Relaxed surfaces of Ti12C8Ga4Sn3 (R3m)

Miller indices refer to the conventional cell with roughly a = 6.2 Å, c = 34.0 Å. A slab's termination, or an adsorbate's site, needn't be the most stable one. Unless it was free, the lattice is the bulk crystal's, which may come from another functional.

A (0001) slab (8 C, 4 Ga, 3 Sn and 12 Ti atoms), relaxed in PBEsol with the first 12 atoms held:
27
Lattice="6.1846 0 0 -3.0923 5.356 0 0 0 23.7641" pbc="T T F"
C 1.544 0.892 10.706
C 4.64 0.892 10.706
C 0 3.571 10.682
C 3.092 3.573 10.706
Ti 0 0 11.978
Ti 3.092 0.002 11.976
Ti 1.548 2.677 11.976
Ti 4.637 2.677 11.976
C 0 1.786 13.242
C 3.092 1.785 13.229
C -1.546 4.463 13.242
C 1.546 4.463 13.242
Sn -1.538 2.683 7.254
Sn 1.538 2.683 7.254
Sn 0 5.346 7.254
Ti 0 1.792 9.657
Ti 3.092 1.785 9.665
Ti -1.54 4.46 9.657
Ti 1.54 4.46 9.657
Ti 1.548 0.894 14.303
Ti 4.637 0.894 14.303
Ti 0 3.571 14.304
Ti 3.092 3.569 14.303
Ga 0 0 16.424
Ga -1.546 2.678 16.426
Ga 1.546 2.678 16.426
Ga 0 5.355 16.426
